Relaxed structures from a DFT study of these cases:
- O in place of one Si atom in the top plane of the Si-terminated tetragonal WSi2(112) surface
- O in place of one Si atom 0.5 Å below the Si-terminated tetragonal WSi2(112) surface
- O in place of one Si atom 2.5 Å below the Si-terminated tetragonal WSi2(112) surface
- O in place of one Si atom 4.4 Å below the Si-terminated tetragonal WSi2(112) surface

They can include metastable forms, forms that only their symmetry keeps from distorting, and reference structures, such as a clean host or a free molecule. Many lattices were held, and may come from another functional. Learned potentials proposed many of the starting structures, and made any amorphous part.

A slab (1 O, 47 Si and 20 W atoms), relaxed in rev-vdW-DF2 with the first 20 atoms held:
68
Lattice="9.1245 0 0 -4.5622 9.0855 0 0 0 24" pbc="T T F"
Si 2.281 3.577 5.5
Si 6.843 3.577 5.5
Si -2.281 8.12 5.5
Si 2.281 8.12 5.5
Si 0 2.423 6.17
Si 4.562 2.423 6.17
Si 0 6.966 6.17
Si 4.562 6.966 6.17
W 2.281 1.302 6.821
W 6.843 1.302 6.821
W -2.281 5.844 6.821
W 2.281 5.844 6.821
Si 0 0.18 7.473
Si 4.562 0.18 7.473
Si 0 4.723 7.473
Si 4.562 4.723 7.473
Si 2.281 3.569 8.143
Si 6.843 3.569 8.143
Si -2.281 8.111 8.143
Si 2.281 8.111 8.143
W -0.004 2.441 8.816
W 4.566 2.44 8.816
W 0 6.977 8.814
W 4.56 6.977 8.816
Si 2.28 1.3 9.418
Si 6.844 1.302 9.418
Si -2.283 5.838 9.421
Si 2.28 5.838 9.415
Si 0.004 0.158 10.107
Si 4.563 0.154 10.102
Si 0.001 4.694 10.122
Si 4.566 4.696 10.118
W 2.279 3.566 10.761
W 6.847 3.564 10.793
W -2.285 8.104 10.752
W 2.286 8.111 10.757
Si 4.564 2.444 11.472
Si -0.008 2.45 11.48
Si -0.002 6.975 11.452
Si 4.565 6.982 11.463
Si 2.289 1.284 12.082
Si 6.841 1.282 12.083
Si -2.286 5.824 12.106
Si 2.289 5.834 12.091
W 4.554 0.138 12.705
W 0.017 0.161 12.717
W 4.564 4.701 12.742
W 0.001 4.723 12.758
Si 2.27 3.528 13.343
Si -2.276 8.07 13.343
Si 2.294 8.086 13.349
Si 6.835 3.525 13.445
Si 0.035 7.01 14.187
Si 4.583 6.978 14.221
Si -0.029 2.409 14.294
Si 4.618 2.465 14.272
W 2.294 1.244 14.626
W 6.841 1.178 14.595
W 2.32 5.813 14.634
W -2.257 5.809 14.701
Si -0.007 0.16 15.336
Si 4.549 0.177 15.315
Si 0.239 4.56 15.376
Si 4.637 4.743 15.427
Si 2.592 3.449 15.822
Si 2.282 8.017 15.867
Si -2.379 8.062 15.854
O -1.133 4.994 16.183

A slab (1 O, 47 Si and 20 W atoms), relaxed in rev-vdW-DF2 with the first 20 atoms held:
68
Lattice="9.1245 0 0 -4.5622 9.0855 0 0 0 24" pbc="T T F"
Si 2.281 3.577 5.5
Si 6.843 3.577 5.5
Si -2.281 8.12 5.5
Si 2.281 8.12 5.5
Si 0 2.423 6.17
Si 4.562 2.423 6.17
Si 0 6.966 6.17
Si 4.562 6.966 6.17
W 2.281 1.302 6.821
W 6.843 1.302 6.821
W -2.281 5.844 6.821
W 2.281 5.844 6.821
Si 0 0.18 7.473
Si 4.562 0.18 7.473
Si 0 4.723 7.473
Si 4.562 4.723 7.473
Si 2.281 3.569 8.143
Si 6.843 3.569 8.143
Si -2.281 8.111 8.143
Si 2.281 8.111 8.143
W -0.002 2.44 8.813
W 4.563 2.441 8.816
W 0.003 6.976 8.808
W 4.559 6.976 8.808
Si 2.281 1.301 9.42
Si 6.843 1.302 9.42
Si -2.282 5.838 9.418
Si 2.279 5.839 9.419
Si 0.002 0.159 10.107
Si 4.561 0.155 10.098
Si -0.004 4.695 10.12
Si 4.568 4.696 10.129
W -2.287 8.111 10.736
W 2.277 3.563 10.769
W 6.845 3.563 10.792
W 2.287 8.118 10.754
Si 4.565 6.978 11.449
Si 4.571 2.438 11.484
Si -0.004 2.454 11.474
Si 0 6.979 11.462
Si 2.289 1.288 12.098
Si 6.831 1.293 12.091
Si -2.272 5.822 12.09
Si 2.277 5.829 12.102
W 4.554 0.116 12.688
W 0 0.165 12.72
W 0.013 4.707 12.732
W 4.558 4.713 12.719
Si -2.272 8.081 13.321
Si 2.268 8.083 13.339
Si 2.378 3.527 13.357
Si 6.782 3.545 13.498
Si 4.53 7.031 14.136
Si -0.06 2.449 14.226
Si 0.009 6.977 14.223
Si 4.593 2.492 14.481
W 2.276 1.239 14.642
W 6.842 1.18 14.6
W -2.301 5.872 14.625
W 2.305 5.794 14.67
Si -0.041 0.192 15.337
Si 4.525 0.172 15.287
Si -0.171 4.75 15.395
Si 4.638 4.946 15.51
Si 1.84 3.459 15.75
Si -2.471 8.031 15.81
Si 2.119 8 15.848
O 4.723 3.332 15.99

A slab (1 O, 47 Si and 20 W atoms), relaxed in rev-vdW-DF2 with the first 20 atoms held:
68
Lattice="9.1245 0 0 -4.5622 9.0855 0 0 0 24" pbc="T T F"
Si 2.281 3.577 5.5
Si 6.843 3.577 5.5
Si -2.281 8.12 5.5
Si 2.281 8.12 5.5
Si 0 2.423 6.17
Si 4.562 2.423 6.17
Si 0 6.966 6.17
Si 4.562 6.966 6.17
W 2.281 1.302 6.821
W 6.843 1.302 6.821
W -2.281 5.844 6.821
W 2.281 5.844 6.821
Si 0 0.18 7.473
Si 4.562 0.18 7.473
Si 0 4.723 7.473
Si 4.562 4.723 7.473
Si 2.281 3.569 8.143
Si 6.843 3.569 8.143
Si -2.281 8.111 8.143
Si 2.281 8.111 8.143
W -0.001 2.436 8.817
W 4.562 2.433 8.807
W 0 6.98 8.821
W 4.562 6.982 8.806
Si 2.279 1.297 9.419
Si 6.844 1.297 9.419
Si -2.278 5.838 9.418
Si 2.277 5.838 9.418
Si 0.002 0.168 10.144
Si 4.564 0.153 10.113
Si 0.002 4.693 10.123
Si 4.565 4.69 10.104
W 2.285 3.567 10.754
W 6.841 3.568 10.754
W -2.286 8.105 10.765
W 2.287 8.105 10.765
Si 4.563 2.42 11.448
Si 4.561 6.979 11.413
Si 0 2.446 11.502
Si 0 6.989 11.491
Si 2.273 1.293 12.095
Si 6.854 1.293 12.094
Si -2.263 5.831 12.104
Si 2.267 5.831 12.104
W 0.001 0.149 12.745
W 4.563 0.168 12.699
W 0.002 4.692 12.745
W 4.565 4.69 12.703
Si 2.272 3.547 13.353
Si 6.861 3.546 13.354
Si -2.207 8.095 13.361
Si 2.202 8.094 13.36
Si 4.567 6.883 13.955
Si 0.002 2.31 14.299
Si 4.563 2.454 14.261
Si 0.003 7.077 14.508
W 2.349 1.257 14.637
W 6.785 1.256 14.637
W -2.31 5.82 14.652
W 2.32 5.822 14.651
Si 4.562 4.726 15.338
Si -0.002 4.756 15.317
Si 4.566 0.24 15.413
Si -3.063 8.149 15.743
Si 3.092 8.16 15.733
Si 2.263 3.461 15.805
Si 6.81 3.458 15.81
O 4.574 8.24 16.565

A slab (1 O, 47 Si and 20 W atoms), relaxed in rev-vdW-DF2 with the first 20 atoms held:
68
Lattice="9.1245 0 0 -4.5622 9.0855 0 0 0 24" pbc="T T F"
Si 2.281 3.577 5.5
Si 6.843 3.577 5.5
Si -2.281 8.12 5.5
Si 2.281 8.12 5.5
Si 0 2.423 6.17
Si 4.562 2.423 6.17
Si 0 6.966 6.17
Si 4.562 6.966 6.17
W 2.281 1.302 6.821
W 6.843 1.302 6.821
W -2.281 5.844 6.821
W 2.281 5.844 6.821
Si 0 0.18 7.473
Si 4.562 0.18 7.473
Si 0 4.723 7.473
Si 4.562 4.723 7.473
Si 2.281 3.569 8.143
Si 6.843 3.569 8.143
Si -2.281 8.111 8.143
Si 2.281 8.111 8.143
W -0.001 2.437 8.81
W 4.562 2.437 8.809
W 0.002 6.98 8.813
W 4.561 6.984 8.809
Si 2.28 1.3 9.42
Si 6.845 1.3 9.421
Si -2.282 5.84 9.415
Si 2.28 5.842 9.417
Si 0.001 0.165 10.139
Si 4.565 0.153 10.11
Si 0 4.692 10.116
Si 4.563 4.697 10.108
W 2.288 3.571 10.755
W 6.837 3.568 10.753
W -2.275 8.105 10.758
W 2.275 8.107 10.772
Si 4.559 6.984 11.436
Si 0.003 2.441 11.475
Si 4.565 2.438 11.456
Si -0.001 6.987 11.46
Si 2.28 1.295 12.093
Si 6.847 1.301 12.094
Si -2.284 5.829 12.089
Si 2.273 5.841 12.1
W 0 0.164 12.708
W 4.565 0.168 12.736
W -0.005 4.696 12.747
W 4.557 4.712 12.728
Si 2.291 3.537 13.33
Si -2.284 8.112 13.338
Si 6.855 3.53 13.352
Si 2.295 8.109 13.377
Si 4.535 6.968 14.101
Si -0.004 2.343 14.249
Si -0.029 6.981 14.192
Si 4.56 2.434 14.258
W -2.305 5.819 14.65
W 2.355 1.241 14.654
W 6.826 1.239 14.688
W 2.276 5.795 14.662
Si -0.067 4.744 15.343
Si 4.512 4.749 15.343
Si 4.554 0.128 15.376
Si -2.554 8.091 15.749
Si 2.016 3.446 15.785
Si 6.58 3.486 15.837
Si 2.109 7.969 15.904
O 7.712 0.116 16.239

A slab (1 O, 47 Si and 20 W atoms), relaxed in rev-vdW-DF2 with the first 20 atoms held:
68
Lattice="9.1245 0 0 -4.5622 9.0855 0 0 0 24" pbc="T T F"
Si 2.281 3.577 5.5
Si 6.843 3.577 5.5
Si -2.281 8.12 5.5
Si 2.281 8.12 5.5
Si 0 2.423 6.17
Si 4.562 2.423 6.17
Si 0 6.966 6.17
Si 4.562 6.966 6.17
W 2.281 1.302 6.821
W 6.843 1.302 6.821
W -2.281 5.844 6.821
W 2.281 5.844 6.821
Si 0 0.18 7.473
Si 4.562 0.18 7.473
Si 0 4.723 7.473
Si 4.562 4.723 7.473
Si 2.281 3.569 8.143
Si 6.843 3.569 8.143
Si -2.281 8.111 8.143
Si 2.281 8.111 8.143
W 0.007 2.435 8.804
W 4.554 2.436 8.805
W 0.001 6.982 8.797
W 4.559 6.982 8.798
Si 2.281 1.296 9.421
Si 6.842 1.296 9.428
Si -2.283 5.835 9.425
Si 2.28 5.846 9.422
Si -0.004 0.162 10.117
Si 4.568 0.163 10.118
Si -0.002 4.699 10.108
Si 4.566 4.698 10.111
W 2.28 3.562 10.749
W 6.844 3.559 10.716
W -2.28 8.095 10.741
W 2.281 8.121 10.76
Si -0.012 6.974 11.443
Si 4.574 6.971 11.443
Si -0.047 2.462 11.483
Si 4.611 2.464 11.487
Si 2.28 1.285 12.065
Si -2.279 5.723 12.128
Si 2.282 5.834 12.097
Si 6.842 1.393 12.211
W 0.003 0.145 12.722
W 4.557 0.148 12.725
W 0.041 4.731 12.708
W 4.528 4.73 12.716
Si 2.291 3.53 13.333
Si -2.286 8.06 13.305
Si 2.288 8.095 13.322
Si -0.065 2.422 14.119
Si 4.608 2.417 14.133
Si 0.013 6.986 14.196
Si 4.532 6.994 14.229
W 2.278 1.265 14.616
W -2.282 5.885 14.633
W 2.28 5.767 14.67
W 6.842 1.22 14.771
Si 0.017 0.181 15.328
Si 4.502 0.183 15.325
Si -0.132 4.698 15.302
Si 4.659 4.714 15.306
Si 2.141 3.474 15.803
Si -2.341 8.021 15.807
Si 2.14 8.005 15.805
O 6.826 2.55 16.209
Si 6.779 4.044 16.912

A slab (1 O, 47 Si and 20 W atoms), relaxed in rev-vdW-DF2 with the first 20 atoms held:
68
Lattice="9.1245 0 0 -4.5622 9.0855 0 0 0 24" pbc="T T F"
Si 2.281 3.577 5.5
Si 6.843 3.577 5.5
Si -2.281 8.12 5.5
Si 2.281 8.12 5.5
Si 0 2.423 6.17
Si 4.562 2.423 6.17
Si 0 6.966 6.17
Si 4.562 6.966 6.17
W 2.281 1.302 6.821
W 6.843 1.302 6.821
W -2.281 5.844 6.821
W 2.281 5.844 6.821
Si 0 0.18 7.473
Si 4.562 0.18 7.473
Si 0 4.723 7.473
Si 4.562 4.723 7.473
Si 2.281 3.569 8.143
Si 6.843 3.569 8.143
Si -2.281 8.111 8.143
Si 2.281 8.111 8.143
W -0.003 2.436 8.818
W 4.564 2.437 8.825
W 0.001 6.982 8.814
W 4.561 6.98 8.819
Si 2.279 1.299 9.416
Si 6.844 1.302 9.417
Si -2.281 5.839 9.417
Si 2.28 5.841 9.413
Si 0.003 0.155 10.104
Si 4.561 0.156 10.122
Si -0.002 4.697 10.113
Si 4.565 4.695 10.124
W 2.277 3.567 10.75
W 6.845 3.57 10.785
W -2.273 8.109 10.764
W 2.27 8.116 10.773
Si -0.005 2.443 11.466
Si 4.576 2.442 11.452
Si -0.002 6.983 11.454
Si 4.569 6.971 11.453
Si 2.28 1.296 12.079
Si 6.859 1.3 12.085
Si -2.289 5.825 12.104
Si 2.284 5.837 12.088
W 0.019 0.138 12.711
W -0.003 4.716 12.734
W 4.563 0.184 12.795
W 4.547 4.681 12.77
Si 2.254 3.558 13.322
Si 2.31 8.102 13.342
Si -2.27 8.085 13.354
Si 6.836 3.565 13.467
Si -0.019 6.944 14.136
Si -0.052 2.473 14.233
Si 4.482 2.48 14.184
Si 4.517 7.026 14.186
W 6.87 1.227 14.595
W 2.222 1.267 14.615
W 2.264 5.817 14.646
W -2.285 5.856 14.663
Si -0.077 0.236 15.356
Si -0.13 4.717 15.405
Si 4.575 4.954 15.433
Si 4.437 0.277 15.482
O 5.278 1.9 15.757
Si 1.988 3.485 15.76
Si -2.642 8.029 15.823
Si 1.878 7.998 15.815

A slab (1 O, 47 Si and 20 W atoms), relaxed in rev-vdW-DF2 with the first 20 atoms held:
68
Lattice="9.1245 0 0 -4.5622 9.0855 0 0 0 24" pbc="T T F"
Si 2.281 3.577 5.5
Si 6.843 3.577 5.5
Si -2.281 8.12 5.5
Si 2.281 8.12 5.5
Si 0 2.423 6.17
Si 4.562 2.423 6.17
Si 0 6.966 6.17
Si 4.562 6.966 6.17
W 2.281 1.302 6.821
W 6.843 1.302 6.821
W -2.281 5.844 6.821
W 2.281 5.844 6.821
Si 0 0.18 7.473
Si 4.562 0.18 7.473
Si 0 4.723 7.473
Si 4.562 4.723 7.473
Si 2.281 3.569 8.143
Si 6.843 3.569 8.143
Si -2.281 8.111 8.143
Si 2.281 8.111 8.143
W -0.013 2.445 8.829
W 4.575 2.445 8.826
W -0.001 6.975 8.832
W 4.564 6.975 8.831
Si 2.28 1.303 9.417
Si 6.843 1.308 9.431
Si -2.282 5.846 9.423
Si 2.28 5.838 9.417
Si 0.002 0.157 10.118
Si 4.563 0.156 10.115
Si -0.005 4.697 10.114
Si 4.566 4.696 10.11
W 2.283 3.573 10.781
W 6.841 3.564 10.838
W -2.279 8.13 10.763
W 2.283 8.098 10.771
Si 0.002 2.424 11.468
Si 4.548 2.419 11.46
Si 0.009 6.979 11.466
Si 4.556 6.978 11.467
Si 2.284 1.293 12.103
Si 6.844 1.269 12.119
Si 2.278 5.814 12.094
Si -2.275 5.933 12.126
W -0.003 0.152 12.732
W 4.568 0.154 12.728
W -0.089 4.662 12.74
W 4.676 4.655 12.74
O 6.797 3.664 12.905
Si 2.288 8.051 13.348
Si 2.272 3.542 13.353
Si -2.278 8.117 13.371
Si 0.001 2.417 14.266
Si 4.619 2.425 14.263
Si -0.003 7.019 14.307
Si 4.571 7.017 14.299
W 2.284 5.784 14.624
W 6.846 1.145 14.703
W 2.288 1.27 14.663
W -2.281 5.876 14.677
Si 0.025 0.153 15.353
Si 4.561 0.156 15.351
Si 0.008 4.744 15.37
Si 4.65 4.726 15.356
Si 7.03 3.461 15.48
Si 2.54 3.472 15.853
Si -2.238 8.037 15.919
Si 2.316 7.99 15.891

A slab (1 O, 47 Si and 20 W atoms), relaxed in rev-vdW-DF2 with the first 20 atoms held:
68
Lattice="9.1245 0 0 -4.5622 9.0855 0 0 0 24" pbc="T T F"
Si 2.281 3.577 5.5
Si 6.843 3.577 5.5
Si -2.281 8.12 5.5
Si 2.281 8.12 5.5
Si 0 2.423 6.17
Si 4.562 2.423 6.17
Si 0 6.966 6.17
Si 4.562 6.966 6.17
W 2.281 1.302 6.821
W 6.843 1.302 6.821
W -2.281 5.844 6.821
W 2.281 5.844 6.821
Si 0 0.18 7.473
Si 4.562 0.18 7.473
Si 0 4.723 7.473
Si 4.562 4.723 7.473
Si 2.281 3.569 8.143
Si 6.843 3.569 8.143
Si -2.281 8.111 8.143
Si 2.281 8.111 8.143
W 4.563 2.439 8.738
W 0.001 2.427 8.791
W -0.001 6.997 8.809
W 4.562 6.969 8.809
Si 2.321 1.32 9.445
Si 6.804 1.321 9.445
Si -2.294 5.834 9.416
Si 2.294 5.834 9.416
Si 0.003 0.15 10.099
Si 0.001 4.704 10.105
Si 4.564 0.249 10.168
Si 4.563 4.551 10.155
W 2.212 3.589 10.738
W 6.914 3.588 10.738
W -2.282 8.104 10.751
W 2.282 8.106 10.752
Si 0 2.417 11.446
Si 4.562 6.944 11.425
Si 0.001 7.019 11.447
Si 2.291 1.299 12.093
Si 6.836 1.294 12.091
Si -2.29 5.828 12.075
Si 2.287 5.83 12.077
W -0.001 0.137 12.727
W 0.001 4.687 12.748
W 4.562 4.676 12.697
W 4.559 0.199 12.782
O 4.578 2.511 13.135
Si 2.251 3.507 13.287
Si 6.875 3.505 13.282
Si -2.287 8.076 13.34
Si 2.294 8.076 13.339
Si 4.547 6.952 14.141
Si -0.005 2.443 14.24
Si -0.015 6.972 14.152
W -2.276 5.758 14.641
W 2.28 5.761 14.646
W 2.237 1.212 14.702
W 6.885 1.207 14.703
Si 4.551 2.405 14.841
Si -0.031 0.129 15.357
Si 4.492 0.065 15.385
Si -0.013 4.745 15.37
Si 4.556 4.765 15.363
Si 2.115 3.434 15.822
Si 6.88 3.43 15.813
Si -2.549 7.933 15.86
Si 2.051 7.949 15.858
